Relaxed surfaces of Zr3NiGa3 (C2/m)

Miller indices refer to the conventional cell with roughly a = 10.1 Å, b = 4.0 Å, c = 13.3 Å, beta = 109.4°. A slab's termination, or an adsorbate's site, needn't be the most stable one. Unless it was free, the lattice is the bulk crystal's, which may come from another functional.

A (20-1) slab (18 Ga, 6 Ni and 18 Zr atoms), relaxed in r2SCAN:
42
Lattice="3.9747 0 0 1.9874 12.477 0 0 0 28.3378" pbc="T T F"
Zr 1.987 11.559 7.8
Zr 1.987 7.724 7.863
Zr 3.975 3.027 8.024
Ga 3.975 5.811 7.96
Ga 3.975 9.658 8.15
Ga 1.987 0.999 8.187
Ni 1.987 4.812 8.672
Ni 3.975 7.694 9.647
Ga 3.975 11.54 9.902
Ga 1.987 2.806 10.054
Zr 1.987 9.608 10.409
Ga 1.987 6.682 10.505
Zr 3.975 0.901 10.577
Zr 3.975 4.589 10.824
Zr 3.975 7.586 12.53
Zr 3.975 11.311 12.697
Ga 1.987 5.495 12.782
Zr 1.987 2.68 12.892
Ga 1.987 9.365 13.289
Ga 3.975 0.724 13.374
Ni 3.975 4.731 13.808
Ni 1.987 7.253 14.53
Ga 3.975 2.619 15.049
Ga 1.987 11.26 14.964
Zr 3.975 9.304 15.446
Zr 1.987 0.673 15.641
Ga 3.975 6.489 15.556
Zr 1.987 4.398 15.807
Zr 1.987 7.395 17.514
Ga 3.975 5.302 17.832
Zr 1.987 11.083 17.761
Zr 3.975 2.376 17.929
Ga 3.975 9.177 18.284
Ga 1.987 0.444 18.435
Ni 1.987 4.29 18.691
Ni 3.975 7.172 19.666
Ga 1.987 2.325 20.188
Ga 3.975 10.984 20.151
Zr 1.987 8.957 20.314
Ga 1.987 6.172 20.378
Zr 3.975 0.425 20.537
Zr 3.975 4.26 20.475

A (20-1) slab with Ga2 beyond the crystal's formula (14 Ga, 4 Ni and 12 Zr atoms), relaxed in r2SCAN:
30
Lattice="3.9747 0 0 1.9874 12.477 0 0 0 26.7612" pbc="T T F"
Ga 1.987 3.946 8.312
Ga 3.975 5.264 9.426
Zr 3.975 2.386 9.496
Zr 1.987 7.218 9.591
Zr 1.987 11.004 9.568
Ga 1.987 0.425 9.89
Ga 3.975 9.132 9.975
Ni 1.987 4.517 10.641
Ni 3.975 7.074 11.3
Ga 1.987 2.329 11.635
Ga 3.975 11.041 11.687
Zr 1.987 9.112 12.215
Zr 3.975 0.443 12.276
Ga 1.987 6.272 12.326
Zr 3.975 4.134 12.442
Zr 3.975 7.11 14.319
Ga 1.987 4.972 14.435
Zr 1.987 2.132 14.546
Zr 3.975 10.801 14.485
Ga 3.975 0.203 15.074
Ga 1.987 8.915 15.127
Ni 3.975 4.17 15.461
Ni 1.987 6.727 16.12
Ga 3.975 2.112 16.786
Ga 1.987 10.819 16.872
Zr 1.987 0.24 17.194
Zr 1.987 4.026 17.17
Ga 3.975 5.98 17.335
Zr 3.975 8.858 17.265
Ga 1.987 7.298 18.449

A (20-1) slab with Ga5NiZr beyond the crystal's formula (20 Ga, 6 Ni and 16 Zr atoms), relaxed in r2SCAN:
42
Lattice="3.9747 0 0 1.9874 12.477 0 0 0 28.3378" pbc="T T F"
Ga 3.975 5.64 7.819
Zr 1.987 11.63 7.775
Zr 1.987 7.652 7.854
Ga 3.975 9.661 8.096
Ga 1.987 1.115 8.166
Ga 3.975 3.03 8.439
Ni 1.987 4.771 8.722
Ni 3.975 7.624 9.559
Ga 3.975 11.545 9.878
Ga 1.987 2.821 10.21
Zr 1.987 9.595 10.355
Ga 1.987 6.656 10.502
Zr 3.975 0.871 10.594
Zr 3.975 4.645 10.931
Zr 3.975 7.617 12.488
Zr 3.975 11.335 12.671
Ga 1.987 5.569 12.914
Zr 1.987 2.693 12.967
Ga 1.987 9.392 13.217
Ga 3.975 0.727 13.389
Ni 3.975 4.59 13.745
Ni 1.987 7.394 14.593
Ga 1.987 11.256 14.949
Ga 3.975 2.592 15.121
Ga 3.975 6.415 15.424
Zr 3.975 9.291 15.37
Zr 1.987 0.649 15.667
Zr 1.987 4.367 15.85
Zr 1.987 7.339 17.407
Zr 1.987 11.113 17.744
Ga 3.975 5.328 17.836
Zr 3.975 2.389 17.982
Ga 3.975 9.163 18.128
Ga 1.987 0.439 18.46
Ni 1.987 4.36 18.779
Ni 3.975 7.213 19.616
Ga 1.987 8.954 19.899
Ga 1.987 2.323 20.242
Ga 3.975 10.869 20.172
Zr 3.975 4.332 20.484
Ga 1.987 6.343 20.519
Zr 3.975 0.354 20.563

A (20-1) slab with Ga12Ni2 beyond the crystal's formula (42 Ga, 12 Ni and 30 Zr atoms), relaxed in r2SCAN:
84
Lattice="3.9747 0 0 0 24.954 0 0 0 28.3378" pbc="T T F"
Ga 1.987 18.128 7.787
Zr 0 23.94 7.818
Ga 0 5.755 7.938
Zr 0 20.094 7.88
Zr 0 2.922 7.979
Ga 1.987 7.391 8.088
Ga 1.987 11.618 8.076
Ga 0 13.599 8.054
Ga 1.987 0.926 8.174
Ga 0 9.778 8.191
Ga 1.987 22.035 8.195
Ga 1.987 15.627 8.413
Ni 1.987 4.751 8.578
Ni 0 17.382 8.819
Ni 0 7.715 9.44
Ni 1.987 20.014 9.632
Ga 1.987 23.958 9.916
Ga 1.987 2.772 10.022
Ga 0 11.594 10.05
Ga 0 15.339 10.199
Zr 1.987 9.584 10.321
Zr 0 22.038 10.427
Ga 1.987 6.681 10.538
Zr 0 0.862 10.552
Zr 1.987 13.413 10.555
Ga 0 19.15 10.598
Zr 0 4.589 10.765
Zr 1.987 17.13 10.953
Zr 0 7.633 12.423
Zr 1.987 20.073 12.578
Zr 0 11.334 12.732
Zr 1.987 23.774 12.71
Zr 1.987 2.675 12.849
Ga 1.987 5.509 12.782
Ga 0 18.01 12.936
Zr 0 15.17 12.975
Ga 1.987 9.379 13.214
Ga 0 21.847 13.308
Ga 0 0.713 13.359
Ga 1.987 13.215 13.373
Ni 0 4.657 13.71
Ni 1.987 17.149 13.85
Ni 1.987 7.312 14.488
Ni 0 19.804 14.628
Ga 0 2.613 15.03
Ga 1.987 11.246 14.965
Ga 0 23.748 14.979
Ga 1.987 15.082 15.124
Ga 0 6.451 15.402
Zr 0 9.291 15.363
Zr 1.987 21.786 15.488
Zr 1.987 0.687 15.628
Zr 0 13.126 15.605
Ga 1.987 18.952 15.555
Zr 1.987 4.388 15.76
Zr 0 16.828 15.915
Zr 1.987 7.33 17.385
Zr 0 19.872 17.573
Ga 0 5.311 17.74
Zr 1.987 11.048 17.783
Ga 1.987 17.78 17.8
Zr 0 23.599 17.786
Zr 0 2.423 17.911
Zr 1.987 14.877 18.017
Ga 0 9.122 18.139
Ga 0 12.867 18.287
Ga 1.987 21.689 18.316
Ga 1.987 0.503 18.422
Ni 1.987 4.446 18.706
Ni 0 16.746 18.898
Ni 0 7.078 19.519
Ni 1.987 19.71 19.759
Ga 1.987 8.833 19.925
Ga 1.987 2.426 20.143
Ga 0 14.683 20.147
Ga 1.987 23.535 20.164
Ga 0 10.862 20.284
Ga 1.987 12.842 20.262
Ga 1.987 17.069 20.25
Ga 0 18.706 20.4
Zr 0 21.539 20.359
Zr 0 0.52 20.519
Zr 0 4.367 20.457
Ga 1.987 6.332 20.551

A (20-1) slab with Ga12Ni2 beyond the crystal's formula (42 Ga, 12 Ni and 30 Zr atoms), relaxed in r2SCAN:
84
Lattice="3.9747 0 0 0 24.954 0 0 0 28.3378" pbc="T T F"
Zr 1.987 11.608 7.729
Ga 1.987 18.111 7.827
Zr 0 20.122 7.846
Zr 0 24.101 7.768
Ga 1.987 1.116 8.149
Ga 0 5.829 8.123
Ga 1.987 7.618 8.123
Ga 0 9.6 8.052
Ga 1.987 22.133 8.09
Ga 0 13.548 8.178
Ga 0 3.027 8.417
Ga 1.987 15.497 8.435
Ni 1.987 4.732 8.721
Ni 0 17.233 8.718
Ni 1.987 20.102 9.556
Ni 0 7.694 9.709
Ga 0 11.496 9.874
Ga 1.987 24.021 9.874
Ga 1.987 2.812 10.211
Ga 0 15.275 10.195
Zr 1.987 9.564 10.343
Zr 0 22.07 10.347
Ga 0 19.12 10.487
Zr 0 0.878 10.58
Ga 1.987 6.624 10.582
Zr 1.987 13.327 10.587
Zr 0 4.639 10.949
Zr 1.987 17.105 10.924
Zr 0 7.605 12.535
Zr 1.987 20.101 12.465
Zr 0 11.353 12.683
Zr 1.987 23.817 12.668
Ga 0 18.045 12.899
Zr 1.987 2.691 12.969
Ga 1.987 5.563 12.974
Zr 0 15.152 12.957
Ga 1.987 9.399 13.219
Ga 0 21.875 13.207
Ga 0 0.727 13.389
Ga 1.987 13.205 13.384
Ni 1.987 17.048 13.722
Ni 0 4.58 13.763
Ni 1.987 7.413 14.616
Ni 0 19.88 14.574
Ga 0 23.734 14.949
Ga 1.987 11.256 14.954
Ga 0 2.586 15.13
Ga 1.987 15.062 15.119
Ga 0 6.416 15.439
Zr 0 9.308 15.38
Ga 1.987 18.898 15.364
Zr 1.987 21.769 15.369
Zr 1.987 0.644 15.67
Zr 0 13.108 15.655
Zr 0 16.856 15.802
Zr 1.987 4.36 15.873
Zr 1.987 7.355 17.414
Zr 0 19.822 17.389
Zr 1.987 11.133 17.75
Ga 1.987 17.836 17.756
Zr 0 23.583 17.758
Ga 0 5.341 17.851
Zr 0 2.391 17.991
Zr 1.987 14.897 17.994
Ga 0 9.185 18.142
Ga 1.987 21.649 18.127
Ga 1.987 0.44 18.464
Ga 0 12.965 18.464
Ni 0 16.767 18.628
Ni 1.987 4.359 18.782
Ni 0 7.227 19.619
Ni 1.987 19.729 19.617
Ga 1.987 8.963 19.903
Ga 0 21.434 19.921
Ga 1.987 2.327 20.248
Ga 0 10.913 20.16
Ga 1.987 16.842 20.215
Ga 0 18.631 20.214
Ga 1.987 23.345 20.188
Ga 0 14.86 20.286
Zr 0 4.339 20.492
Ga 1.987 6.35 20.511
Zr 0 0.36 20.57
Zr 1.987 12.853 20.609

A (20-1) slab with Ga10Ni2Zr2 beyond the crystal's formula (22 Ga, 6 Ni and 14 Zr atoms), relaxed in r2SCAN:
42
Lattice="3.9747 0 0 1.9874 12.477 0 0 0 28.3378" pbc="T T F"
Zr 1.987 7.712 7.788
Ga 3.975 5.721 7.854
Ga 1.987 1.07 8.003
Ga 3.975 9.646 8.105
Ga 1.987 11.463 8.083
Ga 3.975 3.109 8.362
Ni 1.987 4.827 8.745
Ni 3.975 7.67 9.633
Ga 3.975 11.517 9.974
Ga 1.987 2.811 10.158
Zr 1.987 9.562 10.399
Zr 3.975 0.885 10.541
Ga 1.987 6.663 10.47
Zr 3.975 4.631 10.882
Zr 3.975 7.593 12.5
Zr 3.975 11.322 12.72
Ga 1.987 5.518 12.831
Zr 1.987 2.673 12.928
Ga 1.987 9.356 13.271
Ga 3.975 0.729 13.358
Ni 3.975 4.702 13.787
Ni 1.987 7.282 14.55
Ga 1.987 11.254 14.98
Ga 3.975 2.628 15.067
Zr 3.975 9.311 15.41
Ga 3.975 6.466 15.507
Zr 1.987 0.662 15.618
Zr 1.987 4.391 15.837
Zr 1.987 7.353 17.456
Zr 1.987 11.099 17.797
Zr 3.975 2.421 17.939
Ga 3.975 5.32 17.868
Ga 3.975 9.173 18.179
Ga 1.987 0.466 18.364
Ni 1.987 4.313 18.705
Ni 3.975 7.157 19.592
Ga 1.987 8.875 19.976
Ga 1.987 2.338 20.232
Ga 3.975 0.521 20.255
Ga 3.975 10.914 20.335
Zr 3.975 4.272 20.55
Ga 1.987 6.263 20.484

A (20-1) slab with GaNiZr3 beyond the crystal's formula (34 Ga, 12 Ni and 36 Zr atoms), relaxed in r2SCAN:
82
Lattice="7.9494 0 0 1.9874 12.477 0 0 0 28.3378" pbc="T T F"
Ga 7.941 5.66 7.822
Zr 5.957 11.459 7.794
Zr 1.995 11.561 7.825
Zr 1.989 7.558 7.877
Zr 5.964 7.584 7.881
Zr 7.955 2.947 8.027
Zr 3.971 3.28 8.041
Ga 2.063 1.026 8.163
Ga 5.89 1.023 8.164
Ga 3.961 9.536 8.187
Ga 7.968 9.586 8.162
Ni 2.128 5.021 8.771
Ni 5.809 5.026 8.772
Ni 3.975 7.236 9.428
Ni 7.953 7.543 9.552
Ga 3.981 11.514 9.89
Ga 7.945 11.525 9.89
Ga 2.014 2.85 10.044
Ga 5.936 2.851 10.039
Zr 1.985 9.58 10.396
Zr 5.968 9.579 10.398
Zr 7.952 0.934 10.545
Zr 3.973 0.895 10.572
Ga 1.971 6.729 10.626
Ga 5.982 6.73 10.624
Zr 3.977 4.649 10.89
Zr 7.947 4.599 10.856
Zr 3.976 7.601 12.582
Zr 7.949 7.61 12.567
Zr 3.978 11.312 12.684
Zr 7.946 11.312 12.685
Zr 1.98 2.67 12.885
Zr 5.969 2.675 12.885
Ga 1.981 5.52 12.872
Ga 5.969 5.53 12.888
Ga 1.99 9.398 13.27
Ga 5.96 9.401 13.272
Ga 3.977 0.718 13.37
Ga 7.948 0.709 13.36
Ni 7.95 4.616 13.746
Ni 3.975 4.641 13.767
Ni 1.987 7.343 14.571
Ni 5.961 7.368 14.592
Ga 1.985 11.266 14.968
Ga 5.964 11.274 14.978
Ga 3.973 2.586 15.068
Ga 7.951 2.583 15.066
Ga 3.981 6.464 15.466
Ga 7.942 6.454 15.45
Zr 3.982 9.314 15.453
Zr 7.943 9.309 15.453
Zr 1.984 0.672 15.654
Zr 5.965 0.671 15.653
Zr 1.986 4.383 15.756
Zr 5.963 4.373 15.771
Zr 1.985 7.334 17.447
Zr 5.964 7.385 17.482
Ga 3.991 5.255 17.711
Ga 7.93 5.254 17.714
Zr 5.96 11.049 17.793
Zr 1.989 11.089 17.765
Zr 3.977 2.403 17.942
Zr 7.944 2.405 17.94
Ga 3.948 9.133 18.293
Ga 7.975 9.133 18.299
Ga 1.981 0.47 18.447
Ga 5.966 0.459 18.447
Ni 5.958 4.441 18.786
Ni 1.987 4.748 18.91
Ni 3.834 6.963 19.567
Ni 8.103 6.957 19.566
Ga 2.001 2.448 20.151
Ga 5.943 2.398 20.175
Ga 3.899 10.958 20.175
Ga 8.022 10.961 20.174
Zr 1.992 8.704 20.297
Zr 5.956 9.037 20.311
Zr 3.967 0.423 20.513
Zr 7.955 0.525 20.544
Zr 3.973 4.426 20.461
Zr 7.948 4.4 20.457
Ga 5.97 6.323 20.516

A (20-1) slab with GaNi3Zr3 beyond the crystal's formula (16 Ga, 8 Ni and 18 Zr atoms), relaxed in r2SCAN:
42
Lattice="3.9747 0 0 1.9874 12.477 0 0 0 28.3378" pbc="T T F"
Zr 1.987 7.707 7.844
Zr 1.987 11.851 7.779
Zr 3.975 2.785 8.012
Ga 3.975 5.714 7.963
Ga 3.975 9.706 8.084
Ni 1.987 1.031 8.388
Ni 1.987 4.777 8.717
Ni 3.975 7.701 9.602
Ga 3.975 11.551 9.868
Ga 1.987 2.784 10.087
Zr 1.987 9.602 10.372
Ga 1.987 6.681 10.503
Zr 3.975 0.886 10.617
Zr 3.975 4.585 10.852
Zr 3.975 7.591 12.51
Zr 3.975 11.341 12.688
Ga 1.987 5.53 12.842
Zr 1.987 2.676 12.929
Ga 1.987 9.376 13.234
Ga 3.975 0.736 13.4
Ni 3.975 4.651 13.763
Ni 1.987 7.333 14.575
Ga 1.987 11.248 14.938
Ga 3.975 2.607 15.104
Zr 3.975 9.308 15.409
Ga 3.975 6.454 15.495
Zr 1.987 0.643 15.649
Zr 1.987 4.393 15.827
Zr 1.987 7.399 17.486
Zr 1.987 11.098 17.721
Ga 3.975 5.303 17.834
Zr 3.975 2.381 17.966
Ga 3.975 9.2 18.251
Ga 1.987 0.433 18.47
Ni 1.987 4.283 18.736
Ni 3.975 7.207 19.621
Ni 3.975 10.953 19.95
Ga 1.987 2.278 20.254
Zr 1.987 9.199 20.326
Ga 1.987 6.269 20.375
Zr 3.975 4.277 20.494
Zr 3.975 0.132 20.558
